Relaxed structures from a DFT study of a recoiling N atom in Si3N4; β-Si3N4 structure, on a threefold axis, bonded to 3 Si, 182-atom cell at 0 K, 18° from pointing at a bonded neighbour, on a line that passes 0.6 Å from the Si atom 1.6 Å ahead

They can include metastable forms, forms that only their symmetry keeps from distorting, and reference structures, such as a clean host or a free molecule. Many lattices were held, and may come from another functional. Learned potentials proposed many of the starting structures, and made any amorphous part.

A supercell after a recoil (104 N and 78 Si atoms), relaxed in r2SCAN:
182
Lattice="11.4032 6.5836 0 11.4032 -6.5836 2.9051 7.6021 0 -11.6204" pbc="T T T"
N 12.763 -0.147 -10.911
Si 9.955 1.23 -10.915
Si 12.948 1.574 -10.901
N 11.353 2.232 -10.914
N 16.155 2.285 -10.916
Si 18.71 3.995 -10.888
N 20.307 4.685 -10.899
N 18.871 -2.185 -9.503
N 14.12 -2.113 -9.461
Si 9.756 -1.424 -9.465
Si 17.315 -1.437 -9.496
Si 20.315 -1.238 -9.495
Si 12.73 -1.077 -9.454
N 9.929 0.295 -9.464
N 17.4 0.268 -9.5
N 13.779 2.032 -9.45
Si 22.953 2.769 -9.454
N 15.122 4.451 -9.451
N 17.916 4.663 -9.495
Si 16.451 5.544 -9.47
N 11.345 -2.1 -9.449
N 21.36 2.121 -9.448
Si 15.386 2.723 -9.418
Si 16.709 -4.986 -8.01
N 15.118 -4.324 -7.996
N 19.946 -4.317 -8.008
Si 14.896 -2.626 -8.01
Si 22.53 -2.649 -8.004
N 16.507 -1.93 -8.015
N 24.089 -1.904 -8
N 8.921 -1.803 -8.001
N 12.772 -0.141 -8.001
N 27.871 -0.106 -8.021
N 19.556 0.565 -8.003
Si 9.966 1.217 -7.996
Si 17.836 1.191 -8.031
Si 25.138 1.215 -8.001
Si 12.961 1.577 -7.992
Si 20.408 1.981 -8.005
N 11.362 2.226 -7.964
N 16.214 2.217 -7.996
N 23.766 2.27 -8.001
N 18.832 2.626 -8.017
Si 18.666 4.258 -8.005
N 16.485 6.481 -8.005
N 20.324 -0.602 -7.933
N 17.565 -4.507 -6.553
N 25.107 0.263 -6.551
N 21.362 2.103 -6.558
Si 15.388 2.727 -6.578
Si 22.953 2.762 -6.55
Si 19.163 -3.803 -6.538
N 21.734 -2.246 -6.506
N 11.345 -2.106 -6.549
N 14.127 -2.092 -6.549
Si 24.936 -1.468 -6.547
Si 9.756 -1.426 -6.537
Si 17.128 -1.361 -6.545
Si 12.721 -1.07 -6.547
N 9.932 0.29 -6.533
N 17.429 0.274 -6.513
N 13.784 2.034 -6.538
N 15.133 4.454 -6.543
N 17.921 4.658 -6.51
Si 13.544 5.118 -6.541
Si 16.46 5.551 -6.53
Si 20.268 -1.361 -6.446
Si 20.503 1.536 -5.166
Si 16.714 -4.977 -5.096
N 19.948 -4.357 -5.086
N 12.351 -4.338 -5.103
N 15.116 -4.324 -5.102
Si 22.558 -2.658 -5.058
Si 14.884 -2.627 -5.088
N 8.907 -1.901 -5.103
N 16.495 -1.932 -5.079
N 24.111 -1.913 -5.087
N 20.295 -0.218 -5.123
N 5.068 -0.108 -5.068
N 12.742 -0.133 -5.09
Si 9.957 1.23 -5.085
Si 17.532 1.236 -5.077
Si 25.142 1.208 -5.099
Si 12.935 1.593 -5.089
N 8.547 2.243 -5.091
N 11.339 2.263 -5.078
N 16.153 2.266 -5.082
N 18.921 2.256 -5.138
Si 11.123 3.972 -5.078
Si 18.718 3.994 -5.119
N 12.702 4.676 -5.09
Si 11.515 -3.861 -3.66
N 18.927 -2.146 -3.695
N 21.345 1.98 -3.688
N 17.909 4.475 -3.657
N 17.545 -4.548 -3.636
Si 19.135 -3.866 -3.635
N 11.316 -2.139 -3.648
N 14.102 -2.098 -3.645
N 21.719 -2.13 -3.631
Si 9.729 -1.453 -3.649
Si 17.344 -1.45 -3.633
Si 5.1 -1.088 -3.641
Si 12.691 -1.086 -3.64
Si 20.32 -1.109 -3.637
N 9.917 0.273 -3.64
N 17.506 0.269 -3.634
N 25.112 0.265 -3.646
N 6.152 2.036 -3.641
N 13.755 2.035 -3.626
Si 7.734 2.739 -3.641
Si 15.334 2.746 -3.636
N 10.307 4.473 -3.635
N 15.123 4.459 -3.632
Si 13.533 5.128 -3.639
Si 13.735 -5.366 -2.197
Si 16.7 -4.984 -2.178
N 12.329 -4.349 -2.205
N 15.11 -4.313 -2.203
Si 7.309 -2.615 -2.206
Si 14.907 -2.603 -2.196
N 8.895 -1.914 -2.203
N 16.501 -1.91 -2.194
N 5.146 -0.153 -2.184
N 20.33 -0.156 -2.198
N 12.73 -0.142 -2.184
Si 9.94 1.224 -2.189
Si 17.533 1.222 -2.182
Si 5.328 1.567 -2.187
Si 12.914 1.585 -2.172
Si 20.513 1.57 -2.22
N 16.135 2.243 -2.18
N 8.545 2.255 -2.192
N 11.322 2.263 -2.178
N 18.922 2.25 -2.209
Si 11.111 3.979 -2.177
N 12.696 4.679 -2.186
N 9.942 -4.557 -0.761
Si 11.526 -3.849 -0.752
N 6.498 -2.131 -0.751
N 18.923 -2.13 -0.76
Si 9.728 -1.454 -0.752
N 13.702 -6.317 -0.746
N 11.324 -2.13 -0.746
N 14.107 -2.119 -0.742
Si 17.333 -1.455 -0.739
Si 5.106 -1.102 -0.737
Si 12.709 -1.09 -0.732
Si 20.307 -1.097 -0.742
N 2.301 0.274 -0.74
N 9.901 0.271 -0.748
N 17.504 0.268 -0.735
N 6.16 2.035 -0.741
N 13.74 2.015 -0.709
Si 15.318 2.734 -0.727
Si 7.736 2.757 -0.737
N 10.305 4.492 -0.73
N 15.119 4.453 -0.733
Si 13.53 5.129 -0.734
Si 13.741 -5.375 0.704
N 12.334 -4.361 0.699
N 15.137 -4.357 0.686
Si 7.307 -2.622 0.697
Si 14.935 -2.649 0.691
N 8.884 -1.926 0.686
N 16.501 -1.915 0.708
N 12.748 -0.171 0.749
N 20.327 -0.146 0.701
Si 9.915 1.223 0.709
Si 17.532 1.217 0.716
Si 20.506 1.574 0.693
N 16.144 2.249 0.718
N 18.918 2.247 0.709
N 11.309 2.263 0.744
Si 12.902 1.57 0.766
Si 11.509 -3.881 2.146
N 14.121 -2.215 2.139
N 9.937 -4.581 2.153
N 18.917 -2.115 2.157
Si 17.324 -1.453 2.166
Si 20.298 -1.077 2.164
N 17.492 0.271 2.167

A supercell after a recoil (104 N and 78 Si atoms), relaxed in r2SCAN:
182
Lattice="11.4032 6.5836 0 11.4032 -6.5836 2.9051 7.6021 0 -11.6204" pbc="T T T"
N 12.779 -0.148 -10.912
Si 9.97 1.231 -10.914
Si 12.965 1.574 -10.901
N 11.371 2.231 -10.916
N 16.171 2.287 -10.917
Si 18.725 3.998 -10.889
N 20.321 4.687 -10.899
N 18.878 -2.186 -9.496
N 14.118 -2.124 -9.467
Si 9.769 -1.421 -9.465
Si 17.328 -1.431 -9.497
Si 20.325 -1.237 -9.485
Si 12.737 -1.078 -9.457
N 9.951 0.296 -9.463
N 17.421 0.273 -9.498
Si 22.965 2.767 -9.452
N 15.14 4.454 -9.452
N 17.932 4.665 -9.496
Si 16.468 5.547 -9.471
N 11.355 -2.103 -9.448
N 13.797 2.032 -9.45
N 21.373 2.113 -9.444
Si 15.401 2.727 -9.42
Si 16.732 -4.98 -8.004
N 15.132 -4.329 -7.995
N 19.964 -4.319 -8.008
Si 14.887 -2.64 -8.018
Si 22.551 -2.648 -8.002
N 16.485 -1.906 -8.023
N 24.112 -1.908 -8.001
N 8.936 -1.799 -8
N 12.79 -0.143 -8.002
N 27.892 -0.101 -8.02
N 19.564 0.563 -7.969
Si 9.983 1.217 -7.994
Si 17.852 1.203 -8.034
Si 25.152 1.21 -8
Si 12.979 1.577 -7.992
Si 20.423 1.975 -8
N 11.381 2.224 -7.962
N 16.23 2.226 -7.997
N 23.782 2.271 -7.999
N 18.85 2.631 -8.021
Si 18.683 4.262 -8.007
N 16.506 6.486 -8.008
N 20.327 -0.609 -7.921
N 17.586 -4.479 -6.553
N 21.378 2.102 -6.556
Si 15.405 2.735 -6.577
Si 19.199 -3.765 -6.533
N 21.768 -2.242 -6.507
N 11.359 -2.107 -6.548
N 14.136 -2.095 -6.547
Si 24.953 -1.47 -6.546
Si 9.771 -1.424 -6.537
Si 16.971 -1.276 -6.545
Si 12.73 -1.068 -6.545
N 9.954 0.29 -6.531
N 17.422 0.302 -6.51
N 25.121 0.261 -6.55
N 13.804 2.031 -6.536
Si 22.968 2.762 -6.548
N 15.149 4.46 -6.543
N 17.936 4.66 -6.512
Si 13.559 5.12 -6.539
Si 16.478 5.556 -6.533
Si 20.27 -1.403 -6.445
Si 20.517 1.521 -5.172
Si 16.736 -4.97 -5.102
N 19.966 -4.363 -5.081
N 12.369 -4.336 -5.102
N 15.131 -4.328 -5.1
Si 22.577 -2.658 -5.059
Si 14.875 -2.64 -5.077
N 8.92 -1.897 -5.103
N 16.474 -1.91 -5.071
N 24.132 -1.917 -5.084
N 20.299 -0.23 -5.13
N 5.083 -0.105 -5.069
N 12.758 -0.134 -5.087
Si 9.974 1.231 -5.084
Si 25.156 1.204 -5.098
Si 17.546 1.254 -5.066
Si 12.952 1.594 -5.087
N 8.562 2.242 -5.09
N 11.356 2.264 -5.076
N 16.168 2.279 -5.077
N 18.939 2.259 -5.141
Si 11.137 3.973 -5.079
Si 18.733 3.997 -5.12
N 12.716 4.677 -5.09
Si 11.525 -3.863 -3.66
N 18.934 -2.148 -3.697
N 21.358 1.972 -3.692
N 17.922 4.476 -3.659
N 17.557 -4.543 -3.636
Si 19.152 -3.869 -3.636
N 11.324 -2.141 -3.647
N 14.099 -2.107 -3.637
N 21.732 -2.131 -3.632
Si 9.739 -1.451 -3.648
Si 17.355 -1.446 -3.632
Si 5.114 -1.085 -3.642
Si 12.695 -1.087 -3.635
Si 20.331 -1.112 -3.641
N 9.934 0.274 -3.639
N 17.519 0.274 -3.634
N 25.125 0.266 -3.643
N 6.165 2.038 -3.641
N 13.77 2.034 -3.623
Si 7.748 2.739 -3.641
Si 15.346 2.753 -3.631
N 10.32 4.474 -3.636
N 15.136 4.464 -3.629
Si 13.545 5.132 -3.638
Si 13.747 -5.364 -2.195
Si 16.712 -4.981 -2.179
N 12.34 -4.349 -2.205
N 15.122 -4.31 -2.201
Si 7.321 -2.615 -2.207
Si 14.917 -2.601 -2.191
N 8.905 -1.91 -2.202
N 16.51 -1.905 -2.195
N 20.34 -0.158 -2.2
N 5.159 -0.15 -2.184
N 12.739 -0.142 -2.18
Si 9.955 1.226 -2.188
Si 17.546 1.224 -2.179
Si 5.341 1.57 -2.187
Si 12.927 1.584 -2.17
Si 20.526 1.567 -2.222
N 16.149 2.245 -2.177
N 8.559 2.255 -2.193
N 11.336 2.264 -2.177
N 18.935 2.251 -2.211
Si 11.124 3.98 -2.178
N 12.71 4.681 -2.186
N 9.953 -4.558 -0.762
Si 11.537 -3.85 -0.75
N 6.509 -2.132 -0.753
N 18.936 -2.13 -0.76
Si 9.739 -1.452 -0.751
N 13.715 -6.314 -0.745
N 11.334 -2.13 -0.743
N 14.119 -2.115 -0.737
Si 17.346 -1.455 -0.738
Si 5.119 -1.101 -0.739
Si 12.717 -1.089 -0.726
Si 20.32 -1.097 -0.743
N 2.318 0.275 -0.74
N 9.917 0.273 -0.747
N 17.518 0.268 -0.734
N 6.177 2.035 -0.741
N 13.754 2.013 -0.707
Si 15.331 2.734 -0.725
Si 7.752 2.758 -0.737
N 10.319 4.494 -0.731
N 15.133 4.453 -0.731
Si 13.543 5.132 -0.733
Si 13.755 -5.372 0.706
N 12.347 -4.36 0.701
N 15.15 -4.354 0.688
Si 7.317 -2.623 0.694
Si 14.947 -2.645 0.695
N 8.892 -1.92 0.688
N 16.515 -1.914 0.71
N 20.341 -0.145 0.7
Si 9.931 1.226 0.709
Si 17.545 1.216 0.718
Si 20.519 1.574 0.694
N 16.156 2.247 0.72
N 18.93 2.248 0.709
N 11.324 2.265 0.743
N 12.755 -0.171 0.755
Si 12.915 1.569 0.768
N 14.135 -2.21 2.144
N 9.948 -4.576 2.153
Si 11.524 -3.882 2.151
N 18.935 -2.113 2.156
Si 17.342 -1.454 2.166
Si 20.315 -1.074 2.164
N 17.507 0.27 2.167
